Relaxed structures from a DFT study of interstitial O near the interface of amorphous HfO2 on amorphous In3GaZn2O8

They can include metastable forms and reference structures, such as a clean host or a free molecule. Learned potentials proposed many of the starting structures, and made any amorphous part.

A periodic cell (Ga20Hf80In60O321Zn40, charge -1, net moment 1 μB), relaxed in HSE06:
521
Lattice="11 11 0 -11 11 0 0 0 26.6804" pbc="T T T"
O 4.348 5.788 0.314
In 1.719 9.256 0.265
O 4.35 16.79 0.328
In 1.725 20.243 0.272
O -5.933 11.038 0.505
O 5.037 11.049 0.539
O -7.515 8.291 0.711
O 3.48 8.298 0.71
Ga 0.839 4.076 0.75
Ga 0.841 15.093 0.767
O -0.483 5.398 0.911
O -0.493 16.403 0.908
In -1.342 1.812 0.967
In -1.359 12.841 0.961
O 0.412 7.795 1.114
Zn -5.885 12.895 1.096
Zn 5.063 12.902 1.131
O 0.403 18.797 1.129
O -3.948 5.302 1.42
Zn -4.089 7.379 1.408
Zn 6.902 7.406 1.421
O -3.972 16.318 1.426
O -3.563 9.693 1.467
O 7.429 9.677 1.468
O -2.138 7.361 1.553
O -2.145 18.363 1.563
In -1.388 9.405 1.79
In -1.375 20.401 1.799
O 0.627 2.583 1.911
O 1.952 5.081 1.943
In -6.112 9.527 1.937
O 0.7 10.228 1.894
In -9.053 11.954 1.877
In 1.91 11.958 1.941
O 0.62 13.605 1.926
O 0.716 21.235 1.893
In 4.846 9.535 1.958
O 1.945 16.105 1.963
In 3.663 6.536 2.092
In 3.665 17.542 2.113
Zn -3.768 11.42 2.341
Zn 7.223 11.414 2.31
In -2.099 16.279 2.34
In -2.084 5.268 2.351
Ga 0.741 6.466 2.395
O -7.41 13.175 2.407
Ga 0.74 17.488 2.429
O -1.754 11.423 2.484
O 9.242 11.403 2.497
O 3.563 13.175 2.469
O -4.523 13.301 2.51
O 6.469 13.291 2.508
Zn -5.04 15.143 2.478
Zn 5.959 15.138 2.452
O -5.603 7.634 2.735
O -1.805 14.223 2.744
O -1.803 3.204 2.764
O 5.372 7.644 2.751
O -7.855 10.437 2.865
O 3.106 10.419 2.925
Zn 3.031 3.826 3.255
O 2.123 7.376 3.253
Zn 3.032 14.849 3.318
O 2.12 18.404 3.28
O 4.606 5.056 3.437
O 4.622 16.05 3.428
O -5.224 10.71 3.542
O -0.503 5.998 3.646
O 5.758 10.719 3.551
In 1.515 9.261 3.687
O -0.516 16.978 3.658
In 1.564 20.313 3.695
Zn -6.78 11.856 3.834
O -0.752 9.106 3.877
Zn 4.192 11.848 3.872
O -0.735 20.081 3.877
In 0.013 3.303 4.016
Zn 7.795 13.432 3.969
Zn -3.182 13.47 3.977
In 0.023 14.367 4.028
O -3.096 5.623 4.227
O -3.128 16.626 4.223
O 0.624 1.255 4.344
O 0.655 12.288 4.34
In -1.07 11.127 4.525
In 9.926 11.068 4.571
O 1.838 4.032 4.715
In -5.232 6.595 4.658
In 5.73 6.599 4.659
In -1.769 7.389 4.661
In -1.785 18.389 4.67
O 1.829 15.121 4.753
O -3.716 8.106 4.853
O 7.258 8.1 4.856
O -3.012 11.679 4.932
O 8 11.668 4.945
In -4.377 9.932 5.326
In 6.606 9.935 5.318
O 3.43 12.287 5.532
O -7.53 12.374 5.479
O -1.212 3.661 5.63
O -1.312 14.552 5.588
O 3.886 17.962 5.628
O 3.784 6.909 5.664
O 1.811 9.323 5.742
O -9.058 9.578 5.712
O -4.006 14.101 5.655
O 7.058 14.081 5.668
Ga -2.913 4.646 5.844
Ga -2.969 15.653 5.831
In 2.568 5.253 6.214
In -9.467 11.948 6.245
O -4.656 5.503 6.329
O 4.714 9.684 6.31
O -6.262 9.759 6.282
In 1.496 11.993 6.287
In 2.534 16.402 6.285
O -4.718 16.535 6.347
Ga -7.649 8.482 6.532
Ga 3.31 8.467 6.515
O -0.419 10.956 6.53
O -1.112 18.881 6.549
O -1.103 7.858 6.551
O 10.638 10.889 6.565
Zn 5.479 14.593 6.822
Ga 4.241 11.374 6.929
Ga -6.723 11.453 6.861
In -3.416 12.432 6.916
Zn -5.527 14.613 6.881
Zn 0.282 9.121 6.986
In 7.599 12.418 6.952
Zn 0.44 19.995 7.016
O -3.604 10.373 7.231
O 7.406 10.354 7.194
O -5.442 12.61 7.43
O 5.54 12.563 7.39
O -2.217 16.264 7.415
O 1.871 18.508 7.395
O 3.811 4.288 7.506
O -2.196 5.264 7.464
O 0.995 5.458 7.494
O 3.854 15.339 7.454
O 0.947 16.105 7.539
In -0.442 3.908 7.657
In -0.56 14.778 7.651
O 0.829 2.181 7.894
Ga -1.861 6.998 7.949
O 2.727 11.202 7.925
O -8.207 11.363 7.917
Ga -1.887 17.993 7.917
O 0.767 13.073 7.956
O -1.928 2.258 8.071
O -1.994 13.241 8.1
Zn -4.6 5.996 8.152
O 2.757 8.084 8.233
Zn -4.662 17.062 8.174
O -7.463 8.347 8.51
In -0.76 11.509 8.592
In 10.318 11.51 8.56
O -3.468 7.529 8.73
O 7.523 7.538 8.734
O 6.34 14.994 8.781
O -4.684 15.111 8.821
O 0.426 9.715 8.877
O 0.584 20.741 8.924
Zn 1.448 6.685 8.978
Zn 1.248 17.4 8.965
In -4.006 9.618 9.104
In 7.051 9.656 9.084
O -0.599 6.985 9.302
O -0.654 17.961 9.287
Zn 5.416 12.288 9.407
Zn -5.594 12.356 9.435
Zn 2.064 12.892 9.388
Zn -8.898 13.032 9.363
In 4.295 4.497 9.547
In 2.577 9.742 9.548
In -8.33 9.977 9.519
In 4.313 15.382 9.509
O 5.015 10.356 9.561
In -2.983 3.3 9.738
O 9.087 9.983 9.703
O -5.978 10.45 9.66
O 7.288 12.164 9.714
O -0.989 4.202 9.792
O -5.688 6.301 9.785
O 5.249 6.446 9.846
O -2.017 10.027 9.767
O -3.746 12.312 9.818
In -3.038 14.357 9.824
O -1.042 15.192 9.816
O 3.951 13.392 9.87
O -7.029 13.498 9.908
O 2.658 16.576 10.161
O 2.643 5.66 10.261
Ga -0.539 8.765 10.277
Ga -0.438 19.739 10.253
O -0.579 1.17 10.511
In -7.312 7.346 10.537
O -0.616 12.181 10.541
O 1.315 8.036 10.735
O 1.332 18.831 10.708
Ga -1.239 5.872 10.778
O 2.275 11.409 10.758
O -8.686 11.536 10.78
Ga -1.245 16.866 10.808
In -4.068 6.991 11.046
In 6.993 7.061 10.999
O -4.428 9.005 11.148
O 1.62 2.999 11.17
O -3.021 5.229 11.167
In 3.753 7.175 11.17
O 6.672 9.087 11.161
In 8.536 11.523 11.235
O 1.625 13.947 11.177
O -3.038 16.26 11.209
O -1.876 7.628 11.32
In -2.505 11.586 11.291
O -1.837 18.638 11.334
O -7.493 9.118 11.544
O 3.578 9.146 11.545
Ga 5.167 10.12 11.517
In -0.41 3.006 11.575
Ga -5.872 10.101 11.599
In -0.405 14.013 11.619
O -2.506 2.658 11.756
Zn 0.71 11.349 11.848
Zn -10.254 11.363 11.853
In -7.435 12.943 11.948
In 3.535 12.892 11.923
O -2.492 13.699 11.852
O -0.13 20.631 12.042
O 4.02 4.076 12.149
In 2.006 4.79 12.119
O -0.253 9.657 12.093
O 4.015 15.023 12.097
In 2.037 15.793 12.06
O -0.159 5.221 12.172
O 5.419 11.867 12.215
O -0.127 16.208 12.16
O -5.599 11.878 12.27
O -5.749 6.76 12.481
O 5.397 6.754 12.563
In 1.278 8.315 12.809
In 1.39 19.267 12.758
Zn -2.972 4.166 12.897
O -2.999 10.646 13.028
O 8.115 10.683 13.038
Zn -2.922 15.229 12.966
In -1.938 8.758 13.077
In -1.835 19.772 13.088
O -0.174 1.506 13.153
O 2.58 6.596 13.173
O -0.184 12.471 13.18
Ga 4.939 16.107 13.217
Ga 4.976 5.101 13.293
O 2.254 17.425 13.431
O -8.381 12.02 13.583
O 2.624 11.986 13.575
O -5.825 9.835 13.665
O 5.219 9.85 13.681
O -4.601 15.11 13.82
O 6.363 15.112 13.768
O -0.346 7.479 13.869
Zn -5.215 7.995 13.935
O 1.228 14.874 13.933
O -0.292 18.526 13.894
O 1.212 3.929 13.956
O -3.341 7.67 14.046
Zn 5.89 8.046 14.001
O 7.745 7.746 14.105
Hf -4.656 11.402 14.216
Hf 6.365 11.411 14.205
Zn -7.644 10.367 14.343
Zn 3.384 10.351 14.334
O -1.828 4.572 14.414
Hf -0.059 5.566 14.371
O -1.727 15.64 14.425
Hf 0.1 16.619 14.375
Hf 1.183 2.03 14.692
O -8.746 8.755 14.661
O 2.226 8.764 14.654
Zn -1.204 11.72 14.74
Zn 9.781 11.723 14.683
Hf 1.197 13.017 14.682
O 4.32 5.31 15.027
O 4.32 16.299 14.981
O -5.771 12.938 15.113
O 5.213 12.921 15.084
Hf 3.127 6.996 15.351
O 0.488 10.925 15.409
O -10.512 10.953 15.389
O -2.934 11.46 15.392
O 8.072 11.456 15.389
Hf 3.106 17.957 15.372
Zn -2.748 6.708 15.552
Zn -2.649 17.727 15.563
O -0.568 2.436 15.665
O -6.121 7.954 15.674
O 4.883 7.987 15.68
O -0.548 13.425 15.69
Hf 5.806 14.905 15.742
O 1.465 5.919 15.808
Hf -5.153 14.908 15.789
O 1.536 16.812 15.949
O -1.018 5.946 16.246
O -5.162 10.753 16.171
O 5.87 10.776 16.192
O -8.54 13.393 16.232
O 2.469 13.369 16.236
O -7.891 10.736 16.298
O 3.128 10.714 16.294
O -0.935 16.98 16.263
Hf -1.759 3.858 16.437
O -4.061 5.443 16.388
O -3.483 13.832 16.391
O 7.473 13.81 16.378
Hf -1.701 14.896 16.417
O -4.021 16.47 16.376
Hf -9.63 9.742 16.672
Hf 1.38 9.735 16.689
Hf -6.657 12.224 16.843
Hf 4.341 12.223 16.842
O -3.361 7.942 17.05
O 7.649 7.948 17.066
Hf -5.198 8.927 17.182
Hf 5.815 8.94 17.202
O 2.48 7.822 17.263
Hf -3.205 11.94 17.32
Hf 7.777 11.927 17.313
O -6.331 14.4 17.344
O 4.673 14.4 17.332
O 2.475 18.839 17.287
O -0.208 8.29 17.386
O -0.202 19.313 17.396
O 0.136 4.124 17.595
Hf 0.632 6.415 17.631
O 0.129 15.106 17.626
O -1.527 10.695 17.67
O 9.465 10.703 17.671
Hf 0.649 17.439 17.688
Hf 2.017 3.326 17.912
Hf 2.009 14.327 17.906
O -1.758 2.096 18.242
O -2.37 4.664 18.22
O -2.35 15.67 18.208
Hf -3.925 6.025 18.347
Hf -1.965 8.819 18.338
O -5.051 12.279 18.316
O 5.94 12.281 18.328
O -1.762 13.074 18.28
Hf -3.898 17.032 18.341
Hf -1.961 19.827 18.346
O -5.694 7.393 18.43
O 5.318 7.403 18.436
O -6.505 9.894 18.523
O 4.5 9.902 18.532
O -3.782 10.029 18.511
O 7.22 10.036 18.528
O -9.715 10.686 18.473
O 1.292 10.678 18.485
O 2.178 5.196 18.705
O -7.636 12.901 18.678
O 3.365 12.908 18.681
O 2.187 16.171 18.753
O 0.897 2.148 19.123
O 0.902 13.14 19.135
Hf -0.514 0.581 19.226
Hf -0.515 11.573 19.238
O -5.01 15.817 19.31
O 5.976 15.821 19.338
Hf -0.948 3.693 19.431
Hf -7.381 8.152 19.388
Hf 3.635 8.159 19.404
Hf -5.752 14.007 19.442
Hf 5.239 14.007 19.444
Hf -0.953 14.682 19.443
O -0.311 5.896 19.504
O -2.656 7.199 19.494
O -0.308 16.882 19.526
O -2.638 18.202 19.5
O 1.522 7.743 19.765
O 1.501 18.723 19.756
O -0.98 9.497 19.997
Hf -5.104 10.696 20.02
Hf 5.895 10.71 20.032
O -0.983 20.509 20.004
Hf -8.5 11.685 20.083
Hf 2.497 11.697 20.091
O -4.171 13.457 20.515
O 6.824 13.454 20.515
Hf 1.536 5.8 20.631
O -1.165 1.957 20.701
O -2.279 4.514 20.734
O 3.638 6.562 20.652
O -8.282 9.722 20.736
O -6.479 12.041 20.717
O 4.516 12.049 20.727
O -1.165 12.95 20.72
O -2.291 15.518 20.729
Hf 1.535 16.783 20.655
O 3.629 17.581 20.673
O 2.724 9.737 20.753
O -5.927 9.035 20.904
O 5.072 9.039 20.912
O 0.492 4.009 21.028
O -10.357 11.202 21
O 0.641 11.199 21.01
Hf -1.694 6.358 21.134
O -6.691 14.701 21.147
O 0.48 15.003 21.052
Hf -1.69 17.352 21.144
Hf 0.714 9.092 21.193
O 4.304 14.7 21.158
Hf 0.711 20.088 21.191
O -3.677 10.639 21.375
O 7.318 10.646 21.39
O -8.692 12.938 21.709
O 2.306 12.939 21.724
O 0.112 6.995 21.881
O 0.114 17.993 21.894
Hf -3.511 14.503 22.001
Hf 7.491 14.498 21.999
Hf 0.325 2.163 22.07
O -2.947 7.622 22.1
Hf 0.323 13.158 22.087
O -2.946 18.62 22.101
Hf 4.398 5.505 22.231
Hf 4.402 16.501 22.235
O -4.581 5.22 22.393
O -4.584 16.226 22.389
O 2.262 5.651 22.531
Hf -7.088 9.145 22.593
Hf 3.905 9.162 22.603
Hf -6.839 13.158 22.643
O 2.267 16.641 22.55
Hf -2.782 9.537 22.664
Hf 8.222 9.534 22.663
Hf 4.159 13.162 22.659
O 1.969 8.578 22.826
O -0.767 9.414 22.799
O 1.971 19.575 22.822
O -0.762 20.411 22.799
O -2.132 5.372 23.076
O -6.786 11.044 23.109
O 4.219 11.055 23.127
O -2.135 16.369 23.079
O -2.099 2.627 23.276
O -6.193 7.381 23.273
O 4.792 7.39 23.273
O -4.803 13.375 23.258
O 6.202 13.367 23.263
O -2.1 13.632 23.281
O 4.039 4.06 23.632
O 4.05 15.061 23.646
O 0.601 0.691 23.713
O 0.609 11.691 23.728
O 0.429 3.263 23.811
Hf -3.722 6.597 23.802
Hf 1.355 6.88 23.82
O 0.43 14.26 23.826
Hf -3.721 17.596 23.803
Hf 1.359 17.882 23.828
O -2.371 10.928 24.242
O 8.631 10.921 24.245
O -3.706 8.657 24.265
O 7.296 8.656 24.263
O -7.785 12.834 24.546
Hf -1.277 4.227 24.552
O 3.216 12.841 24.567
Hf -1.273 15.227 24.557
Hf -0.479 10.263 24.69
Hf -3.454 12.718 24.672
Hf 7.551 12.709 24.674
Hf -0.473 21.259 24.689
O -7.232 9.215 24.84
O 3.756 9.225 24.85
O -0.054 5.922 24.907
O -4.848 11.205 24.922
O -0.056 16.925 24.908
O -5.226 5.82 25.006
O 5.768 5.82 24.995
O 2.818 6.321 25.038
O 6.15 11.204 24.952
O 2.821 17.325 25.049
Hf 1.177 1.916 25.246
O 0.598 8.521 25.24
O 0.605 19.519 25.245
Hf -6.856 11.131 25.25
Hf 4.139 11.139 25.274
Hf 1.175 12.916 25.27
O -2.959 3.518 25.476
O -2.568 6.256 25.477
O -2.956 14.526 25.484
O -2.572 17.263 25.481
Hf 3.858 4.349 25.599
Hf -6.495 7.407 25.592
Hf 4.499 7.41 25.582
Hf 3.854 15.354 25.613
Hf -3.692 9.917 26.077
Hf 7.317 9.903 26.077
O -0.133 0.583 26.188
O -0.398 3.128 26.208
O -1.692 9.166 26.213
O -0.147 11.585 26.195
O -0.396 14.136 26.216
O -1.684 20.164 26.217
O 2.172 3.518 26.273
Zn -4.24 4.685 26.305
O 2.167 14.529 26.287
Zn -4.241 15.697 26.307
Hf -0.963 7.124 26.362
O -5.721 14.194 26.378
O 5.265 14.198 26.414
Hf -0.962 18.119 26.367
O 6.053 8.319 26.549
O -8.607 11.297 26.482
O 2.384 11.312 26.511
O -4.944 8.323 26.558
O -3.034 11.981 26.616
O 7.978 11.969 26.623
